Relaxed structures from a DFT study of Ge on Ga's site at the threading edge (a-type) dislocation in GaN (P63mc)

They can include metastable forms and reference structures, such as a clean host or a free molecule. Learned potentials proposed many of the starting structures, and made any amorphous part.

The defect in the dipole's cell (Ga339GeN340, charge -1), relaxed in r2SCAN:
680
Lattice="27.1054 0 -0.0001 1.511 27.6512 -0.0001 0 0 10.3674" pbc="T T T"
Ga 19.519 1.539 -0.001
Ga 16.191 1.601 -0.001
Ga 22.855 1.591 -0.001
Ga 12.819 1.769 0.001
Ga 26.245 1.753 0
Ga 2.555 1.939 0.001
Ga 9.424 1.95 0.001
Ga 4.12 4.736 0.002
Ga 7.866 4.754 0.003
Ga 17.975 9.809 0
Ga 21.072 9.774 0
Ga 24.162 9.849 0.001
Ga 14.909 9.937 0.002
Ga 27.195 10.038 0.002
Ga 11.896 10.128 0.002
Ga 16.489 12.682 0
Ga 25.594 12.753 -0.001
Ga 13.501 12.894 0
Ga 1.445 13.053 -0.001
Ga 10.527 13.121 0.002
Ga 4.453 13.262 0.001
Ga 7.515 13.283 0.002
Ga 24.038 15.425 0.003
Ga 12.077 15.861 0.002
Ga 2.9 15.969 0.003
Ga 9.046 16.011 0.005
Ga 5.971 16.052 0.004
Ga 13.681 18.607 0
Ga 1.288 18.684 0
Ga 10.613 18.746 0.005
Ga 4.385 18.794 0.004
Ga 7.506 18.814 0.005
Ga 15.433 21.313 0.007
Ga 26.642 21.366 0.007
Ga 2.708 21.498 0.002
Ga 9.101 21.546 0.004
Ga 12.281 21.456 0.003
Ga 5.905 21.562 0.003
Ga 21.02 23.634 0.002
Ga 17.5 23.898 0.001
Ga 14.118 24.095 0.001
Ga 27.972 24.121 0.001
Ga 10.795 24.237 0.002
Ga 4.207 24.253 0.001
Ga 7.505 24.293 0.002
Ga 15.933 26.662 0.002
Ga 26.142 26.663 0.001
Ga 12.545 26.847 0.002
Ga 2.448 26.852 0.002
Ga 5.836 27.001 0.001
Ga 9.172 26.999 0.001
N 22.486 18.106 1.815
N 17.977 9.813 1.946
N 21.076 9.777 1.944
N 14.905 9.949 1.949
N 24.169 9.856 1.944
N 27.21 10.049 1.944
N 11.877 10.141 1.947
N 3.034 10.373 1.926
N 8.942 10.415 1.927
N 5.987 10.648 1.904
N 19.526 12.56 1.932
N 22.573 12.58 1.933
N 16.5 12.698 1.941
N 25.583 12.77 1.939
N 13.507 12.911 1.945
N 1.436 13.063 1.938
N 10.531 13.132 1.941
N 4.438 13.29 1.932
N 7.526 13.311 1.933
N 21.039 15.288 1.902
N 18.041 15.419 1.931
N 24.025 15.462 1.93
N 15.078 15.681 1.941
N 26.976 15.779 1.939
N 12.083 15.877 1.945
N 2.889 15.987 1.941
N 9.055 16.028 1.944
N 5.97 16.065 1.943
N 19.569 18.092 1.898
N 16.681 18.438 1.924
N 25.37 18.497 1.922
N 13.671 18.622 1.945
N 1.292 18.695 1.942
N 4.387 18.801 1.948
N 7.508 18.82 1.949
N 10.614 18.757 1.949
N 18.531 21.157 1.938
N 23.516 21.173 1.929
N 19.52 1.523 1.965
N 16.192 1.582 1.966
N 22.855 1.568 1.966
N 12.815 1.748 1.966
N 26.25 1.727 1.965
N 2.56 1.915 1.968
N 9.418 1.93 1.969
N 5.993 2.093 1.976
N 17.882 4.273 1.961
N 21.162 4.259 1.96
N 24.469 4.332 1.962
N 14.588 4.368 1.963
N 0.728 4.495 1.965
N 11.242 4.535 1.966
N 4.166 4.709 1.974
N 7.817 4.728 1.975
N 19.523 7.006 1.954
N 22.731 7.028 1.954
N 16.324 7.071 1.956
N 25.952 7.141 1.956
N 13.121 7.208 1.958
N 2.091 7.358 1.954
N 9.892 7.411 1.956
N 5.211 7.795 1.954
N 6.779 7.806 1.955
N 15.442 21.31 1.963
N 26.623 21.351 1.961
N 2.702 21.49 1.956
N 9.103 21.543 1.956
N 12.287 21.455 1.957
N 5.905 21.556 1.956
N 21.031 23.617 1.977
N 17.489 23.887 1.968
N 24.576 23.898 1.965
N 14.115 24.072 1.963
N 27.974 24.091 1.962
N 4.207 24.232 1.962
N 10.796 24.22 1.963
N 7.505 24.277 1.962
N 19.348 26.449 1.97
N 22.715 26.449 1.97
N 15.931 26.639 1.967
N 26.146 26.636 1.966
N 2.449 26.821 1.965
N 12.545 26.822 1.966
N 5.832 26.976 1.968
N 9.175 26.976 1.968
Ga 19.893 19.937 2.415
Ga 22.131 19.98 2.399
Ga 21.024 17.089 2.547
Ga 17.85 0.657 2.591
Ga 21.19 0.656 2.591
Ga 14.47 0.823 2.594
Ga 24.584 0.819 2.594
Ga 0.888 1.004 2.595
Ga 11.082 1.007 2.596
Ga 4.307 1.176 2.593
Ga 7.678 1.177 2.593
Ga 16.219 3.429 2.593
Ga 19.519 3.37 2.592
Ga 22.827 3.414 2.592
Ga 12.882 3.586 2.594
Ga 26.182 3.563 2.594
Ga 2.481 3.753 2.598
Ga 9.498 3.771 2.599
Ga 5.994 3.97 2.599
Ga 17.909 6.117 2.593
Ga 21.133 6.101 2.593
Ga 14.687 6.212 2.593
Ga 24.37 6.172 2.592
Ga 0.525 6.33 2.592
Ga 11.45 6.375 2.593
Ga 3.816 6.531 2.594
Ga 8.175 6.553 2.596
Ga 19.519 8.846 2.594
Ga 16.403 8.914 2.595
Ga 22.647 8.866 2.594
Ga 25.754 8.978 2.596
Ga 13.324 9.053 2.597
Ga 1.699 9.184 2.599
Ga 10.292 9.244 2.599
Ga 4.61 9.551 2.592
Ga 7.378 9.568 2.592
Ga 17.979 11.649 2.592
Ga 21.055 11.609 2.591
Ga 24.129 11.689 2.592
Ga 14.944 11.795 2.595
Ga 27.152 11.893 2.593
Ga 11.947 11.995 2.594
Ga 3.007 12.195 2.594
Ga 8.973 12.238 2.595
Ga 5.988 12.404 2.595
Ga 19.51 14.381 2.584
Ga 22.57 14.398 2.588
Ga 16.495 14.537 2.591
Ga 25.586 14.603 2.593
Ga 13.523 14.764 2.591
Ga 1.439 14.897 2.592
Ga 10.529 14.966 2.595
Ga 4.447 15.095 2.596
Ga 7.507 15.116 2.597
Ga 18.048 17.251 2.574
Ga 24.019 17.291 2.559
Ga 15.127 17.534 2.584
Ga 26.939 17.621 2.587
Ga 12.11 17.716 2.593
Ga 2.864 17.811 2.594
Ga 5.953 17.887 2.596
Ga 9.049 17.853 2.596
Ga 16.944 20.261 2.588
Ga 25.116 20.315 2.591
Ga 1.144 20.519 2.595
Ga 13.829 20.453 2.595
Ga 4.319 20.628 2.594
Ga 7.503 20.65 2.594
Ga 10.677 20.588 2.594
Ga 19.135 22.894 2.587
Ga 22.92 22.917 2.582
Ga 15.743 23.121 2.588
Ga 26.333 23.16 2.588
Ga 2.572 23.316 2.59
Ga 12.421 23.283 2.59
Ga 5.867 23.388 2.592
Ga 9.139 23.376 2.592
Ga 21.029 25.517 2.584
Ga 17.591 25.71 2.593
Ga 24.475 25.722 2.592
Ga 14.197 25.899 2.594
Ga 27.891 25.916 2.593
Ga 4.17 26.068 2.593
Ga 7.504 26.117 2.592
Ga 10.831 26.058 2.593
N 17.912 6.122 4.547
N 21.127 6.108 4.546
N 14.711 6.213 4.546
N 24.346 6.178 4.545
N 0.445 6.322 4.542
N 11.534 6.363 4.544
N 3.56 6.49 4.523
N 8.437 6.511 4.524
N 19.516 8.839 4.539
N 16.404 8.902 4.539
N 22.642 8.86 4.538
N 13.341 9.037 4.539
N 25.739 8.966 4.537
N 1.661 9.165 4.534
N 10.333 9.22 4.536
N 4.538 9.536 4.505
N 7.453 9.553 4.505
N 17.969 11.63 4.531
N 21.056 11.594 4.53
N 24.139 11.672 4.531
N 14.937 11.778 4.536
N 27.157 11.878 4.534
N 11.942 11.973 4.538
N 3.004 12.188 4.525
N 8.978 12.23 4.527
N 5.989 12.367 4.515
N 19.502 14.351 4.516
N 22.587 14.371 4.518
N 16.49 14.523 4.528
N 25.591 14.595 4.529
N 13.514 14.742 4.536
N 1.446 14.884 4.531
N 10.52 14.953 4.536
N 4.454 15.077 4.53
N 7.5 15.098 4.531
N 21.045 17.015 4.457
N 18.079 17.245 4.503
N 23.991 17.294 4.483
N 15.141 17.514 4.532
N 26.925 17.608 4.531
N 12.112 17.703 4.54
N 2.861 17.801 4.537
N 9.045 17.843 4.54
N 5.95 17.88 4.539
N 20.245 19.859 4.477
N 21.821 19.867 4.466
N 17.11 20.245 4.542
N 24.959 20.3 4.541
N 28.198 20.517 4.549
N 4.303 20.631 4.548
N 10.691 20.587 4.549
N 7.501 20.652 4.548
N 17.845 0.688 4.559
N 21.195 0.688 4.559
N 14.469 0.849 4.558
N 24.584 0.849 4.557
N 0.887 1.033 4.559
N 11.082 1.032 4.56
N 4.312 1.21 4.564
N 7.673 1.209 4.564
N 16.218 3.448 4.554
N 19.519 3.388 4.554
N 22.827 3.436 4.554
N 12.889 3.602 4.555
N 26.175 3.583 4.554
N 2.468 3.768 4.562
N 9.512 3.782 4.563
N 5.994 4.03 4.575
N 13.883 20.447 4.551
N 19.201 22.936 4.558
N 22.865 22.951 4.555
N 15.769 23.132 4.556
N 26.309 23.174 4.554
N 2.564 23.332 4.553
N 12.428 23.295 4.554
N 5.864 23.402 4.553
N 9.139 23.388 4.553
N 21.031 25.567 4.564
N 17.598 25.735 4.561
N 24.47 25.749 4.559
N 14.2 25.922 4.559
N 27.887 25.943 4.557
N 4.172 26.096 4.558
N 7.504 26.138 4.557
N 10.828 26.082 4.559
Ga 4.884 7.713 5.088
Ga 7.11 7.729 5.09
Ga 19.519 1.542 5.183
Ga 16.19 1.603 5.184
Ga 22.856 1.593 5.183
Ga 12.82 1.766 5.185
Ga 26.244 1.751 5.185
Ga 2.554 1.936 5.185
Ga 9.426 1.948 5.185
Ga 5.994 2.124 5.182
Ga 17.882 4.286 5.182
Ga 21.16 4.274 5.182
Ga 24.461 4.349 5.181
Ga 14.594 4.38 5.181
Ga 0.707 4.507 5.179
Ga 11.264 4.543 5.18
Ga 4.12 4.735 5.186
Ga 7.867 4.753 5.187
Ga 19.522 7.011 5.182
Ga 22.717 7.033 5.182
Ga 16.335 7.073 5.182
Ga 25.907 7.144 5.181
Ga 13.168 7.207 5.181
Ga 1.943 7.35 5.181
Ga 10.043 7.4 5.182
Ga 17.974 9.809 5.184
Ga 21.072 9.774 5.184
Ga 14.912 9.943 5.185
Ga 24.163 9.851 5.185
Ga 27.192 10.043 5.185
Ga 11.897 10.129 5.186
Ga 3.011 10.373 5.181
Ga 8.969 10.414 5.182
Ga 5.989 10.573 5.171
Ga 19.519 12.55 5.182
Ga 22.578 12.57 5.183
Ga 16.496 12.695 5.183
Ga 25.586 12.766 5.183
Ga 13.502 12.896 5.184
Ga 1.443 13.056 5.184
Ga 10.528 13.122 5.186
Ga 4.451 13.263 5.185
Ga 7.515 13.284 5.186
Ga 21.037 15.272 5.176
Ga 18.052 15.431 5.176
Ga 24.016 15.478 5.172
Ga 15.079 15.667 5.182
Ga 26.981 15.769 5.182
Ga 12.08 15.862 5.187
Ga 2.896 15.972 5.186
Ga 9.047 16.012 5.189
Ga 5.969 16.053 5.188
Ga 19.652 18.107 5.154
Ga 22.41 18.126 5.153
Ga 16.733 18.417 5.189
Ga 25.325 18.479 5.184
Ga 13.699 18.604 5.188
Ga 1.273 18.682 5.188
Ga 10.622 18.745 5.189
Ga 4.379 18.794 5.188
Ga 7.506 18.814 5.189
Ga 18.856 21.093 5.182
Ga 23.204 21.115 5.178
Ga 15.565 21.284 5.182
Ga 26.513 21.334 5.18
Ga 12.329 21.448 5.186
Ga 2.665 21.491 5.185
Ga 9.113 21.543 5.187
Ga 5.895 21.559 5.186
Ga 21.027 23.679 5.19
Ga 17.522 23.882 5.191
Ga 24.545 23.901 5.19
Ga 14.137 24.076 5.186
Ga 27.953 24.101 5.185
Ga 4.2 24.246 5.185
Ga 10.804 24.23 5.185
Ga 7.505 24.288 5.185
Ga 19.345 26.477 5.184
Ga 22.716 26.479 5.183
Ga 15.939 26.655 5.187
Ga 26.138 26.658 5.186
Ga 2.443 26.844 5.186
Ga 12.551 26.839 5.186
Ga 5.834 26.997 5.184
Ga 9.174 26.995 5.185
N 22.489 18.116 7.049
N 19.52 1.523 7.148
N 22.855 1.569 7.15
N 12.816 1.747 7.15
N 26.249 1.726 7.149
N 17.882 4.273 7.145
N 21.162 4.26 7.144
N 24.469 4.332 7.145
N 14.588 4.368 7.147
N 0.728 4.495 7.148
N 11.242 4.535 7.15
N 19.524 7.006 7.138
N 22.731 7.028 7.138
N 16.324 7.071 7.139
N 25.952 7.141 7.139
N 13.121 7.209 7.141
N 2.091 7.358 7.138
N 9.892 7.411 7.139
N 5.211 7.795 7.137
N 6.779 7.806 7.138
N 17.977 9.814 7.13
N 21.077 9.778 7.128
N 14.905 9.95 7.132
N 24.169 9.856 7.128
N 27.21 10.049 7.127
N 11.877 10.141 7.131
N 3.035 10.373 7.11
N 8.942 10.415 7.111
N 5.987 10.648 7.087
N 19.526 12.561 7.118
N 22.574 12.582 7.117
N 16.501 12.7 7.123
N 25.583 12.77 7.121
N 13.507 12.912 7.129
N 1.437 13.063 7.122
N 10.532 13.132 7.125
N 4.438 13.29 7.116
N 7.526 13.311 7.117
N 21.038 15.297 7.102
N 18.042 15.425 7.105
N 24.029 15.472 7.107
N 15.078 15.682 7.125
N 26.98 15.779 7.122
N 12.083 15.877 7.128
N 2.89 15.987 7.124
N 9.056 16.028 7.127
N 5.971 16.066 7.126
N 19.575 18.102 7.055
N 16.686 18.439 7.123
N 25.371 18.492 7.123
N 13.675 18.62 7.129
N 1.294 18.694 7.127
N 4.388 18.8 7.131
N 7.509 18.82 7.132
N 10.616 18.757 7.132
N 18.58 21.145 7.087
N 23.477 21.159 7.09
N 15.462 21.306 7.122
N 26.611 21.347 7.119
N 2.698 21.489 7.133
N 9.105 21.542 7.138
N 12.294 21.454 7.135
N 5.904 21.556 7.137
N 14.117 24.069 7.145
N 27.973 24.088 7.144
N 4.206 24.231 7.145
N 10.797 24.219 7.145
N 7.505 24.276 7.145
N 26.145 26.635 7.15
N 2.448 26.82 7.148
N 12.545 26.821 7.149
N 16.193 1.582 7.15
N 2.56 1.915 7.152
N 9.419 1.929 7.153
N 5.993 2.093 7.159
N 4.166 4.709 7.157
N 7.817 4.728 7.159
N 21.032 23.622 7.168
N 17.492 23.881 7.153
N 24.573 23.892 7.152
N 19.348 26.449 7.155
N 22.715 26.449 7.154
N 15.932 26.637 7.15
N 5.832 26.975 7.151
N 9.175 26.976 7.151
Ga 21.035 17.113 7.723
Ga 17.85 0.657 7.776
Ga 21.19 0.656 7.776
Ga 14.47 0.822 7.778
Ga 24.583 0.818 7.777
Ga 0.888 1.003 7.778
Ga 11.082 1.006 7.779
Ga 4.307 1.176 7.776
Ga 7.678 1.177 7.776
Ga 16.219 3.429 7.777
Ga 19.519 3.369 7.776
Ga 22.827 3.414 7.776
Ga 12.882 3.586 7.778
Ga 26.182 3.562 7.777
Ga 2.481 3.753 7.782
Ga 9.498 3.771 7.782
Ga 5.994 3.97 7.782
Ga 17.909 6.117 7.777
Ga 21.133 6.101 7.776
Ga 14.688 6.212 7.777
Ga 24.37 6.172 7.776
Ga 0.525 6.33 7.776
Ga 11.45 6.375 7.776
Ga 3.816 6.531 7.778
Ga 8.175 6.553 7.779
Ga 19.519 8.847 7.777
Ga 16.403 8.914 7.779
Ga 22.647 8.867 7.778
Ga 25.754 8.978 7.78
Ga 13.324 9.053 7.78
Ga 1.699 9.184 7.782
Ga 10.292 9.244 7.783
Ga 4.61 9.551 7.776
Ga 7.378 9.568 7.776
Ga 21.056 11.611 7.774
Ga 17.979 11.65 7.776
Ga 24.13 11.69 7.776
Ga 14.945 11.796 7.777
Ga 27.152 11.893 7.776
Ga 11.947 11.995 7.778
Ga 3.007 12.195 7.778
Ga 8.973 12.238 7.778
Ga 5.988 12.404 7.778
Ga 19.507 14.386 7.765
Ga 22.576 14.404 7.764
Ga 16.498 14.54 7.772
Ga 25.585 14.605 7.768
Ga 13.524 14.765 7.776
Ga 1.44 14.896 7.776
Ga 10.529 14.966 7.778
Ga 4.448 15.095 7.78
Ga 7.507 15.116 7.78
Ga 18.066 17.258 7.768
Ga 24.005 17.298 7.755
Ga 15.129 17.534 7.777
Ga 26.942 17.618 7.772
Ga 12.112 17.717 7.778
Ga 2.866 17.811 7.778
Ga 5.954 17.888 7.779
Ga 9.05 17.853 7.779
Ga 19.891 19.927 7.803
Ga 22.152 19.938 7.765
Ga 16.965 20.271 7.78
Ga 25.104 20.322 7.773
Ga 1.137 20.522 7.769
Ga 13.839 20.456 7.77
Ga 4.318 20.629 7.774
Ga 10.68 20.588 7.774
Ga 7.503 20.65 7.775
Ga 19.137 22.879 7.785
Ga 22.917 22.896 7.778
Ga 15.743 23.115 7.771
Ga 26.334 23.154 7.77
Ga 2.572 23.315 7.773
Ga 12.421 23.282 7.773
Ga 5.867 23.388 7.775
Ga 9.139 23.375 7.775
Ga 21.03 25.514 7.775
Ga 17.592 25.707 7.776
Ga 24.474 25.717 7.774
Ga 14.198 25.898 7.776
Ga 27.89 25.914 7.775
Ga 4.17 26.068 7.775
Ga 7.505 26.117 7.775
Ga 10.832 26.057 7.775
N 22.503 19.732 9.628
N 19.637 19.793 9.648
N 17.847 0.683 9.744
N 21.193 0.683 9.744
N 14.467 0.854 9.741
N 24.585 0.852 9.74
N 0.889 1.038 9.742
N 11.08 1.037 9.743
N 4.313 1.213 9.747
N 7.672 1.212 9.747
N 16.219 3.447 9.738
N 19.519 3.387 9.738
N 22.826 3.435 9.737
N 12.889 3.604 9.739
N 26.175 3.584 9.738
N 2.469 3.77 9.746
N 9.511 3.784 9.746
N 17.913 6.121 9.73
N 21.127 6.107 9.73
N 14.712 6.212 9.73
N 24.346 6.177 9.729
N 0.445 6.322 9.726
N 11.533 6.362 9.727
N 3.561 6.49 9.707
N 8.437 6.511 9.708
N 19.516 8.838 9.722
N 16.405 8.902 9.723
N 22.642 8.859 9.721
N 13.339 9.034 9.723
N 25.739 8.965 9.72
N 1.663 9.162 9.717
N 10.332 9.22 9.719
N 4.539 9.535 9.688
N 7.453 9.552 9.689
N 17.972 11.632 9.715
N 21.055 11.592 9.713
N 24.139 11.671 9.715
N 14.931 11.768 9.719
N 27.164 11.87 9.716
N 11.94 11.971 9.722
N 3.006 12.186 9.709
N 8.978 12.229 9.711
N 5.99 12.366 9.698
N 19.507 14.362 9.699
N 22.587 14.37 9.697
N 16.473 14.498 9.71
N 25.609 14.576 9.707
N 13.507 14.737 9.72
N 1.453 14.88 9.715
N 10.517 14.95 9.719
N 4.457 15.075 9.714
N 7.499 15.096 9.715
N 21.08 17.076 9.68
N 18.033 17.18 9.691
N 24.012 17.238 9.715
N 15.115 17.506 9.719
N 26.942 17.597 9.714
N 12.099 17.7 9.724
N 2.871 17.796 9.721
N 9.041 17.84 9.723
N 5.952 17.877 9.722
N 16.866 20.278 9.721
N 25.199 20.341 9.717
N 1.173 20.521 9.725
N 13.796 20.453 9.726
N 4.328 20.63 9.728
N 10.662 20.587 9.729
N 7.499 20.651 9.729
N 22.91 22.927 9.748
N 15.733 23.153 9.742
N 26.344 23.195 9.739
N 2.577 23.34 9.737
N 12.412 23.303 9.738
N 5.868 23.405 9.736
N 9.135 23.391 9.737
N 17.588 25.748 9.743
N 24.476 25.755 9.741
N 14.191 25.936 9.74
N 27.896 25.957 9.739
N 4.176 26.101 9.741
N 7.503 26.142 9.74
N 10.824 26.088 9.742
N 5.994 4.032 9.759
N 19.147 22.937 9.751
N 21.032 25.543 9.753
Ga 4.884 7.712 10.272
Ga 7.11 7.729 10.274
Ga 19.574 18.124 10.341
Ge 22.475 18.122 10.313
Ga 16.713 18.43 10.341
Ga 25.361 18.506 10.345
Ga 23.459 21.111 10.349
Ga 5.994 2.126 10.366
Ga 17.883 4.285 10.366
Ga 21.159 4.273 10.366
Ga 24.46 4.348 10.365
Ga 14.595 4.38 10.365
Ga 0.707 4.507 10.363
Ga 11.263 4.544 10.363
Ga 19.522 7.01 10.366
Ga 22.716 7.032 10.366
Ga 16.336 7.072 10.366
Ga 25.906 7.142 10.364
Ga 13.168 7.205 10.364
Ga 1.944 7.349 10.365
Ga 10.043 7.399 10.366
Ga 3.012 10.372 10.365
Ga 8.969 10.413 10.366
Ga 5.99 10.572 10.354
Ga 19.522 12.555 10.364
Ga 22.576 12.567 10.365
Ga 21.042 15.282 10.352
Ga 18.029 15.403 10.365
Ga 15.074 15.663 10.362
Ga 26.988 15.764 10.366
Ga 18.609 21.094 10.352
Ga 24.564 23.91 10.366
Ga 19.345 26.468 10.365
Ga 22.715 26.47 10.365
